Relaxed structures: AlAu on amorphous SiO2

The learned potential PET-MAD made the oxide and the electrode by melting and quenching. DFT then relaxed the atoms toward forces of 0.1 eV/Å.

A periodic stack of oxide and electrode (Al36Au36O68Si34), relaxed in r2SCAN:
174
Lattice="10.5 0 0 0 10.5 0 0 0 25.1494" pbc="T T T"
Si 6.45 5.216 0.292
O 8.874 3.05 0.428
Si 3.66 6.293 0.416
O 5.274 9.999 0.667
Si 3.99 0.51 0.835
O 2.905 4.893 0.804
O 5.208 6.101 0.758
Si 0.183 7.429 0.84
O 7.845 10.134 0.844
O 9.057 7.461 0.867
O 0.581 5.866 0.979
O 0.827 3.164 1.239
O 2.677 10.127 1.174
O 3.187 7.518 1.329
Si 1.476 4.642 1.525
O 7.536 5.236 1.505
Si 9.82 2.67 1.68
O 4.13 1.603 2.038
Si 8.249 6.6 1.98
O 0.888 8.361 1.999
Si 2.47 8.774 2.006
O 9.654 1.082 2.101
Si 8.178 0.342 2.265
O 7.231 1.615 2.579
O 7.082 7.49 2.649
O 9.368 3.614 2.911
O 1.569 4.691 3.149
O 9.425 6.366 3.06
O 5.57 3.49 3.322
O 3.23 9.08 3.441
Si 4.384 2.322 3.476
O 7.88 9.802 3.511
Si 6.692 2.397 3.887
O 3.373 6.578 3.909
Si 7.215 8.374 3.988
O 2.995 2.75 4.185
Si 4.031 8.024 4.38
O 5.427 1.459 4.481
Si 9.356 3.634 4.528
Si 1.784 3.788 4.494
O 5.624 8.345 4.542
Si 9.546 6.588 4.647
O 7.945 2.827 4.846
O 0.365 3.078 4.911
O 0.624 6.996 4.953
O 8.338 7.667 4.987
Si 2.186 6.496 5.085
O 9.235 5.099 5.233
O 2.179 4.953 5.589
O 3.086 7.79 5.82
Al 5.2 1.522 7.321
Au 2.867 0.553 7.359
Al 2.973 8.537 7.572
Au 7.244 2.644 8.122
Au 2.055 3.005 8.268
Au 0.798 7.482 8.411
Au 5.133 9.641 8.468
Al 0.776 10.154 8.485
Au 4.734 3.735 8.712
Au 4.482 6.871 8.767
Au 9.54 1.431 9.133
Au 8.975 9.096 9.073
Al 2.342 5.547 9.261
Al 7.153 0.387 9.372
Au 6.923 5.426 9.374
Al 9.162 6.477 9.53
Al 6.743 8.001 9.62
Au 0.119 4.336 9.695
Al 3.782 1.474 9.755
Al 8.287 3.416 10.347
Al 1.136 1.956 10.46
Au 2.119 10.097 10.739
Al 0.888 7.927 10.911
Al 4.592 5.737 11.07
Au 3.078 3.518 11.191
Al 9.701 10.439 11.404
Au 4.999 10.455 11.41
Au 6.002 3.608 11.458
Au 9.001 7.98 11.806
Au 7.486 1.245 11.854
Al 7.411 5.734 11.94
Al 10.202 5.478 11.993
Au 2.206 6.097 12.085
Au 5.913 7.796 12.058
Al 3.471 8.374 12.084
Au 10.021 2.871 12.278
Al 3.207 1.307 12.626
Al 7.457 9.49 13.205
Au 0.914 0.387 13.317
Al 1.719 3.798 13.478
Au 4.302 3.392 13.755
Al 5.615 0.987 13.903
Al 9.012 1.212 13.987
Au 7.206 3.128 14.116
Au 5.946 5.74 14.096
Au 8.882 6.373 14.13
Al 10.074 8.819 14.295
Au 2.263 8.303 14.373
Al 3.508 6.047 14.536
Al 9.543 4.027 14.581
Al 0.857 6.266 14.613
Al 5.294 8.359 14.577
Au 0.756 2.299 15.556
Au 7.704 8.494 15.709
Au 4.082 10.265 15.678
Al 3.289 2.118 15.779
Al 1.523 10.385 15.907
Au 9.496 0.11 16.242
Al 4.952 4.253 16.236
Al 2.048 4.441 16.282
Al 8.44 2.337 16.445
Au 5.811 1.912 16.453
Al 6.155 6.62 16.643
Al 9.009 6.53 16.79
Au 7.387 4.525 17.065
Al 2.868 8.487 17.223
Au 10.217 4.336 17.282
Au 3.642 6.175 17.275
Au 0.314 8.361 17.263
Al 7.157 0.012 17.358
Au 5.387 8.77 17.674
Al 1.178 6.23 18.203
O 7.245 0.474 19.036
O 9.316 1.857 19.601
O 1.695 1.96 19.717
Si 6.271 8.631 19.875
O 6.033 7.002 19.997
Si 7.802 1.482 20.11
O 4.381 2.486 20.061
O 1.34 5.95 20.152
O 6.968 2.872 20.264
Si 0.19 2.082 20.37
Si 2.956 2.203 20.745
O 7.706 8.748 20.841
Si 5.55 3.206 20.944
O 0.056 3.621 20.966
O 5.278 4.788 21.06
O 5.536 9.608 21.071
Si 1.293 4.589 21.269
Si 6.114 6.142 21.338
O 0.241 0.929 21.483
O 2.575 3.645 21.454
Si 1.58 6.974 21.51
O 3.101 7.438 21.516
O 7.682 0.768 21.592
O 3.146 1.033 21.843
O 7.614 5.673 21.762
O 0.638 8.214 21.872
Si 6.981 9.815 21.863
O 5.401 2.625 22.472
O 1.263 5.679 22.471
O 5.464 7.099 22.507
Si 4.009 7.712 22.847
Si 0.143 0.675 23.052
O 9.032 7.36 23.09
O 7.8 3.044 23.19
Si 8.376 5.912 23.164
Si 10.228 8.386 23.23
O 3.799 9.28 23.246
Si 3.102 0.257 23.259
O 9.661 9.906 23.316
O 6.822 9.583 23.495
O 1.538 0.139 23.634
O 9.501 4.793 23.598
O 10.26 2.114 23.676
Si 6.336 2.709 23.776
Si 9.166 3.254 24
O 3.436 6.763 24.038
O 7.229 5.981 24.276
O 3.742 1.125 24.492
O 0.614 8.014 24.54
O 6.482 1.382 24.63
O 5.892 3.821 24.87
Si 6.622 10.322 24.932

A periodic stack of oxide and electrode (Al36Au36O68Si34), relaxed in r2SCAN:
174
Lattice="10.5 0 0 0 10.5 0 0 0 27.1329" pbc="T T T"
O 6.847 7.607 0.154
O 5.322 5.434 0.359
Si 3.395 8.516 0.496
Si 5.146 3.889 0.796
O 9.308 3.892 0.825
Si 0.189 4.771 0.878
O 7.012 10.194 0.928
O 6.637 3.289 0.955
O 1.529 3.884 1.097
Si 5.827 6.789 1.089
O 4.542 7.736 1.331
O 2.674 9.528 1.508
Si 8.079 3.265 1.702
O 2.569 1.634 1.882
O 8.412 1.717 2
Si 2.586 3.224 2.135
O 4.115 3.813 2.052
O 10.487 5.791 2.104
Si 7.737 0.266 2.26
O 6.637 6.392 2.433
Si 2.337 0.192 2.571
O 8.877 9.683 2.584
O 0.802 0.032 3.019
O 7.849 4.099 3.077
O 6.651 0.384 3.448
O 0.204 7.996 3.428
Si 10.17 9.508 3.537
O 2.099 3.582 3.623
Si 7.396 5.563 3.604
Si 10.334 6.443 3.569
O 3.281 0.107 3.874
O 8.779 6.28 4.077
O 4.599 7.519 4.386
O 0.945 5.783 4.547
O 6.255 5.42 4.782
Si 2.02 4.614 4.859
O 9.736 9.778 5.046
Si 6.499 0.341 5.066
O 3.533 5.186 5.154
Si 4.839 6.102 5.178
Si 3.601 0.452 5.423
O 5.105 1.102 5.456
O 6.281 9.271 5.526
Si 4.904 8.46 5.701
O 7.82 0.933 5.757
O 10.343 1.678 5.799
O 2.479 1.344 6.114
O 1.505 3.782 6.111
O 3.73 9.465 6.135
Si 9.352 0.406 6.168
Si 1.172 2.254 6.54
O 5.015 7.027 6.636
O 0.888 2.314 8.092
Au 9.592 9.83 8.25
Al 5.297 6.646 8.578
Al 5.671 4.024 8.674
Au 7.487 7.801 8.917
Al 7.237 10.317 8.903
Au 5.545 1.598 8.97
Al 7.976 5.381 9.033
Au 10.323 6.896 9.04
Al 0.581 1.302 9.447
Au 2.81 7.404 9.358
Al 1.264 9.257 9.432
Au 3.061 0.604 9.736
Au 5.071 9.113 9.742
Al 7.747 2.699 9.937
Au 9.933 4.119 9.954
Au 3.966 5.134 10.309
Al 1.404 5.647 10.6
Al 9.293 8.502 10.72
Au 8.944 0.602 10.793
Au 1.995 3.101 10.905
Al 4.64 2.655 11.103
Au 6.643 4.713 11.175
Al 3.147 8.903 11.463
Al 6.804 9.603 11.574
Al 10.17 2.504 11.964
Al 2.298 0.985 12.2
Au 6.831 1.748 12.231
Al 8.911 4.935 12.246
Au 7.536 7.232 12.154
Au 0.687 9.55 12.158
Au 0.027 6.791 12.441
Al 5.116 6.339 12.486
Au 4.598 0.194 12.613
Al 2.95 4.398 12.773
Au 2.776 7.11 13.217
Au 5.346 3.819 13.434
Au 9.258 0.697 13.722
Al 9.043 8.621 13.731
Au 1.354 2.316 14.203
Au 6.717 9.739 14.184
Au 9.181 3.544 14.35
Al 4.302 8.77 14.407
Au 1.351 5.074 14.566
Al 1.129 10.274 14.575
Al 3.654 1.09 14.825
Al 7.054 1.917 14.8
Au 6.326 6.873 14.784
Al 4.103 5.482 15.105
Au 9.116 6.388 15.113
Al 0.944 7.549 15.345
Al 7.152 4.552 15.68
Au 4.935 2.942 15.953
Au 8.265 0.193 16.405
Al 0.059 1.645 16.456
Al 2.394 3.356 16.485
Al 2.791 9.582 16.636
Al 10.368 4.71 16.792
Al 6.2 9.233 16.78
Au 4.24 7.562 16.85
Al 8.605 8.172 16.863
Au 0.303 9.536 16.94
Au 2.009 5.951 17.188
Au 8.681 2.947 17.299
Al 6.5 6.627 17.512
Al 6.54 1.564 17.594
Al 4.21 5.091 17.83
Au 2.09 1.251 17.909
Au 4.613 0.064 18.211
Al 0.232 7.295 18.227
Au 8.703 5.826 18.319
Au 6.373 4.097 18.355
Al 4.218 2.542 18.588
O 0.314 7.727 20.048
O 0.925 2.395 20.676
O 0.443 5.177 20.997
O 1.765 10.148 21.029
Si 0.692 8.927 21.192
Si 10.397 6.642 21.35
Si 0.262 3.639 21.529
O 9.754 9.608 21.473
Si 1.561 1.197 21.621
O 9.199 3.331 21.65
O 8.868 6.632 21.873
O 6.603 3.122 22.243
O 2.862 1.93 22.278
O 0.807 7.679 22.288
O 3.695 7.218 22.445
O 8.28 0.954 22.464
Si 8.108 2.542 22.528
O 6.495 7.754 22.647
Si 9.591 0.081 22.761
O 0.452 0.965 22.803
O 3.437 4.617 22.912
O 1.021 3.654 22.974
Si 7.762 6.813 23.077
Si 2.578 3.263 23.216
Si 4.998 7.798 23.289
O 7.078 5.43 23.501
Si 3.423 6.076 23.635
Si 6.712 3.895 23.71
O 4.664 9.284 23.819
O 8.1 3.087 24.092
O 9.512 9.796 24.135
O 4.766 6.621 24.447
O 8.528 7.397 24.367
O 2.932 2.828 24.722
O 5.465 3.613 24.656
O 2.172 6.124 24.657
O 4.837 1.055 25.101
Si 9.467 8.502 25.087
Si 4.412 2.578 25.327
O 0.433 7.918 25.343
Si 4.979 9.965 25.255
O 6.511 9.595 25.591
Si 1.372 6.751 25.937
O 4.01 9.387 26.404
O 8.864 8.986 26.502
O 0.453 5.61 26.64
O 4.363 2.972 26.866
Si 7.308 9.104 26.908
O 2.377 7.411 27.017

A periodic stack of oxide and electrode (Al36Au36O68Si34), relaxed in r2SCAN:
174
Lattice="10.5 0 0 0 10.5 0 0 0 27.9152" pbc="T T T"
O 5.117 1.907 0.043
O 8.058 8.749 0.702
Si 9.46 7.939 0.809
O 3.042 0.67 1.036
Si 6.574 9.289 0.989
O 10.427 9.042 1.441
Si 5.677 1.734 1.547
O 6.444 0.311 1.63
O 9.7 6.591 1.707
O 6.037 8.159 1.987
O 6.307 3.162 2.1
O 0.876 0.731 2.214
O 1.836 6.426 2.301
O 4.025 4.784 2.363
Si 2.458 1.075 2.538
O 4.369 2.015 2.604
Si 10.403 10.068 2.67
Si 0.302 6.038 2.788
Si 4.927 3.571 2.95
O 0.259 4.428 2.978
O 8.941 0.164 3.142
Si 3.197 6.01 3.098
O 2.036 2.513 3.264
O 4.229 7.205 3.418
Si 5.745 7.763 3.502
O 3.015 10.456 3.606
Si 0.693 3.176 3.929
O 0.485 9.317 3.976
O 9.815 2.358 4.197
O 6.749 6.685 4.233
O 10.427 6.662 4.23
O 5.951 9.113 4.38
Si 8.849 1.086 4.505
O 5.135 3.858 4.5
O 2.667 5.557 4.531
O 7.299 1.494 4.885
Si 3.293 10.444 5.21
O 4.423 1.14 5.346
O 1.24 3.582 5.42
Si 0.382 9.73 5.538
O 9.593 0.229 5.697
Si 7.083 6.53 5.846
Si 10.292 6.797 5.834
Si 5.969 1.366 5.886
Si 2.13 4.859 5.867
O 1.8 10.476 5.912
Si 5.662 9.122 5.996
O 4.024 9.178 5.977
Si 5.121 4.114 6.111
O 8.696 6.426 6.145
O 0.092 8.329 6.313
O 6.215 5.275 6.402
O 0.997 5.879 6.512
O 3.571 4.45 6.598
O 6.413 7.827 6.596
O 5.779 2.747 6.723
O 6.267 10.469 6.675
Au 0.128 2.69 8.514
Au 8.429 5.894 9.475
Al 1.873 1.374 9.62
Au 8.076 3.19 9.562
Au 0.607 5.151 9.579
Au 4.361 1.392 9.816
Au 3.022 3.806 9.753
Au 5.74 9.458 9.915
Al 9.588 0.977 9.959
Al 5.612 3.817 10.2
Al 6.858 1.175 10.31
Au 0.701 9.546 10.322
Al 3.274 9.546 10.345
Al 1.788 7.103 10.404
Au 4.253 7.226 10.68
Al 6.829 7.35 10.81
Al 9.646 7.573 10.8
Au 8.237 9.688 11.283
Al 1.471 4.037 11.77
Al 8.084 4.789 11.755
Au 0.835 1.44 11.996
Al 3.531 1.449 12.275
Al 8.675 1.754 12.34
Au 5.693 5.433 12.299
Au 6.004 2.515 12.405
Al 1.634 8.934 12.579
Al 3.195 6.383 12.779
Au 0.552 6.578 12.768
Au 4.158 9.522 12.876
Al 6.45 0.077 13.111
Au 8.165 7.266 13.059
Au 9.871 3.796 13.216
Au 3.564 3.774 13.41
Al 5.752 7.639 13.904
Au 8.832 9.944 14.085
Al 1.655 2.326 14.256
Au 7.638 2.058 14.629
Al 5.876 3.96 14.643
Al 1.53 5.177 14.634
Al 0.043 8.204 14.741
Au 1.479 10.341 14.669
Al 3.251 8.497 15.202
Au 9.593 5.832 15.26
Au 3.866 6.038 15.277
Al 9.893 1.176 15.615
Au 5.446 9.761 15.578
Au 6.756 6.066 15.809
Al 8.028 8.301 15.879
Al 3.392 0.73 16.136
Au 0.467 3.467 16.192
Al 3.376 3.544 16.179
Al 8.283 3.82 16.331
Au 5.47 2.095 16.432
Au 7.701 0.314 16.856
Au 10.47 7.631 17.305
Al 1.193 9.808 17.309
Al 2.516 7.179 17.479
Al 5.12 6.489 17.837
Al 4.232 9.128 17.928
Al 8.325 6.265 18.027
Au 10.088 1.249 18.138
Au 6.418 4.259 18.119
Al 0.638 5.371 18.091
Au 6.709 8.428 18.115
Au 3.199 4.859 18.372
Al 9.087 9.379 18.413
Al 1.529 2.862 18.532
Au 2.833 0.672 18.679
Al 7.529 1.976 18.825
Al 4.476 2.663 18.797
Au 9.268 3.886 18.824
Au 5.62 0.461 19.324
O 9.37 9.162 20.317
O 1.807 8.394 20.955
O 7.37 7.59 21.246
Si 0.371 9.079 21.217
O 0.648 0.148 21.406
O 4.603 8.153 21.482
O 2.993 6.162 21.647
Si 8.492 8.656 21.712
Si 3.035 7.767 21.838
O 5.565 5.714 21.901
Si 5.93 7.303 21.985
O 1.293 2.502 22.326
O 9.981 8.285 22.357
O 3.577 3.833 22.548
Si 4.104 5.35 22.526
Si 0.796 1.028 22.737
O 7.779 9.596 22.839
Si 2.144 3.521 23.255
O 2.771 8.078 23.419
O 6.197 7.702 23.539
O 1.29 4.869 23.608
O 9.974 0.947 23.732
O 1.726 0.254 23.866
O 4.134 5.955 24.045
Si 7.07 8.913 24.17
O 2.446 2.803 24.663
Si 3.327 7.214 24.699
Si 0.446 0.286 24.919
O 10.183 6.543 24.926
O 6.064 9.863 25.014
Si 0.946 5.526 25.072
O 8.209 8.297 25.14
O 0.074 9.312 25.439
O 2.144 6.514 25.558
Si 9.706 7.935 25.645
O 4.156 8.174 25.692
Si 1.587 2.779 26.034
O 0.637 1.435 26.058
O 0.806 4.227 26.087
Si 4.935 9.517 26.156
O 3.863 0.22 26.415
O 2.674 2.56 27.199
O 9.805 7.561 27.204
O 5.713 9.253 27.544
Si 3.636 1.319 27.602
